Relaxed point defects in LiLa2Rh4As3 (P-4m2)

Each is one defect in a periodic cell, named by the atoms that it adds and removes. Nearby atoms may have rearranged, and its site needn't be the most stable one. Unless it was free, the lattice is the bulk crystal's, which may come from another functional.

One Rh vacancy (As15La10Li5Rh19), relaxed in r2SCAN:
49
Lattice="-4.1604 -8.3209 0 -8.3209 4.1604 0 8.3209 4.1604 -10.4427" pbc="T T T"
As 2.086 -2.095 -10.405
Li -4.165 0.002 -10.386
Li 4.146 -0.004 -10.44
Li 0.017 4.169 -10.441
As 2.067 6.249 -10.402
Rh -2.025 0.04 -9.063
Rh 2.029 0.009 -9.066
Rh 2.14 4.143 -9.072
Rh 2.026 -4.195 -9.045
Rh -2.08 4.162 -9.046
La 4.173 2.122 -7.955
La -0.008 2.044 -7.949
La -4.172 2.086 -7.893
La 0.006 6.24 -7.9
La -0.003 -2.086 -7.777
As -6.237 -0.013 -6.611
As -2.088 0.002 -6.631
As 2.088 0.02 -6.637
As 2.067 4.141 -6.635
As -2.073 4.164 -6.62
Rh -0.001 -4.178 -5.196
Rh -4.162 -4.15 -5.207
Rh -6.241 -2.083 -5.191
Rh -2.103 -2.087 -5.211
Rh -4.159 -0.001 -5.224
Rh 0.002 0.007 -5.222
Rh -6.227 2.085 -5.201
Rh -2.087 2.082 -5.202
Rh 2.102 2.082 -5.208
Rh -4.157 4.171 -5.236
As -8.32 -2.09 -3.756
As -4.163 -2.073 -3.765
As -0.012 -2.079 -3.848
As -4.157 2.088 -3.807
As 0.013 2.086 -3.84
La -6.217 -4.158 -2.54
La -2.078 -4.158 -2.538
La -6.265 -0.002 -2.546
La -2.048 -0.019 -2.549
La -6.27 4.174 -2.54
Rh -4.21 -6.252 -1.425
Rh -8.277 2.097 -1.43
Rh -8.334 -2.216 -1.302
Rh -4.149 -1.95 -1.314
Li -8.319 -4.684 -0.175
Li -4.159 0.514 -0.177
As -10.448 -2.067 -0.017
As -6.24 -2.087 -0.007
As -2.039 -2.091 -0.017
